Relaxed structures: Fm-3m Rb2O(111) on P41212 SiO2(101)

2 cells of Rb2O(111) on 1 of SiO2(101), with [10-1] along [010]; the film is strained by +4.5% and +3.0% in the plane and −4.4% along its normal. The learned potential PET-MAD placed the film on the substrate, for up to three pairs of terminations. DFT then relaxed up to 6 Å on each side of the interface, with the rest of the substrate held and the rest of the film rigid, and the same atoms of each slab alone.

The interface (50 O, 20 Rb and 20 Si atoms), relaxed in r2SCAN+rVV10:
90
Lattice="4.9536 0 0 0 8.4577 0 0 0 51.84" pbc="T T F"
O 3.907 5.023 6.631
Si 4.208 5.911 7.846
O 3.921 7.579 7.784
O 0.823 5.942 8.386
O 2.117 0.856 8.597
O 4.556 1.629 8.596
Si 1.109 2.041 8.703
Si 3.637 0.254 8.832
O 1.571 3.469 9.049
O 3.326 5.465 9.208
Si 1.78 5.123 9.34
O 3.789 8.297 10.374
O 1.321 5.317 10.866
Si 3.987 0.318 11.912
O 3.653 1.9 11.914
O 0.569 0.077 12.344
O 4.385 4.381 12.448
Si 0.964 4.868 12.354
O 1.908 3.646 12.82
Si 3.441 3.158 12.914
O 3.046 7.95 12.924
O 1.174 6.131 13.334
Si 1.513 7.708 13.358
O 3.779 2.687 14.419
O 1.302 8.242 14.864
Si 3.989 3.22 15.925
O 3.651 4.797 15.95
O 0.569 2.978 16.359
Si 0.964 7.77 16.369
O 4.385 7.282 16.463
O 1.908 6.547 16.836
O 3.046 2.393 16.939
Si 3.441 6.06 16.929
O 1.174 0.575 17.349
Si 1.513 2.152 17.373
O 3.779 5.588 18.434
O 1.302 2.685 18.879
Si 3.989 6.121 19.94
O 3.651 7.698 19.965
Si 0.964 2.213 20.384
O 0.569 5.88 20.374
O 4.385 1.726 20.478
Si 3.441 0.503 20.944
O 1.908 0.991 20.851
O 3.046 5.295 20.954
O 1.174 3.476 21.361
Si 1.512 5.052 21.391
O 3.787 0.037 22.443
O 1.297 5.576 22.898
Si 4.011 0.509 23.971
O 3.634 2.09 24.063
O 0.604 0.287 24.359
Si 0.935 5.111 24.398
O 4.341 4.62 24.472
O 1.858 3.855 24.876
O 3.079 8.079 24.945
Si 3.423 3.382 25.039
O 1.139 6.357 25.39
Si 1.522 7.964 25.471
O 1.352 8.445 26.949
Rb 3.97 7.014 27.624
Rb 0.989 2.581 27.717
O 3.866 1.331 29.383
O 0.993 5.379 29.362
Rb 1.377 8.279 29.735
Rb 3.529 4.088 29.855
Rb 3.739 1.236 31.969
Rb 1.137 5.482 31.973
O 3.676 4.05 32.947
O 1.199 8.279 32.947
Rb 1.198 2.64 33.861
Rb 3.675 6.869 33.861
Rb 3.676 4.048 35.73
Rb 1.199 8.277 35.73
O 1.199 2.641 36.648
O 3.676 6.87 36.648
Rb 3.675 1.23 37.562
Rb 1.198 5.459 37.562
Rb 1.199 2.639 39.431
Rb 3.676 6.868 39.431
O 3.676 1.231 40.349
O 1.199 5.46 40.349
Rb 3.675 4.037 41.253
Rb 1.198 8.265 41.253
Rb 3.682 1.196 43.161
Rb 1.205 5.425 43.161
O 3.675 4.026 44.052
O 1.198 8.254 44.052
Rb 1.201 2.588 45.151
Rb 3.678 6.817 45.151

The strained slab of Fm-3m Rb2O(111) alone (10 O and 20 Rb atoms), relaxed in r2SCAN+rVV10:
30
Lattice="4.9536 0 0 0 8.4577 0 0 0 30.24" pbc="T T F"
Rb 1.093 2.714 6.703
Rb 3.803 6.954 6.693
O 3.786 1.237 7.744
O 1.099 5.47 7.747
Rb 3.598 4.088 8.627
Rb 1.29 8.306 8.633
Rb 3.722 1.25 10.532
Rb 1.163 5.474 10.536
O 3.681 4.057 11.442
O 1.204 8.286 11.442
Rb 1.203 2.647 12.356
Rb 3.679 6.875 12.356
Rb 3.68 4.055 14.225
Rb 1.204 8.284 14.225
O 1.204 2.647 15.143
O 3.681 6.876 15.143
Rb 3.679 1.237 16.057
Rb 1.203 5.466 16.057
Rb 1.204 2.646 17.926
Rb 3.68 6.874 17.926
O 3.681 1.238 18.844
O 1.204 5.467 18.844
Rb 3.68 4.043 19.749
Rb 1.203 8.272 19.749
Rb 3.687 1.203 21.656
Rb 1.21 5.432 21.656
O 3.679 4.032 22.548
O 1.203 8.261 22.548
Rb 1.206 2.595 23.647
Rb 3.683 6.824 23.647
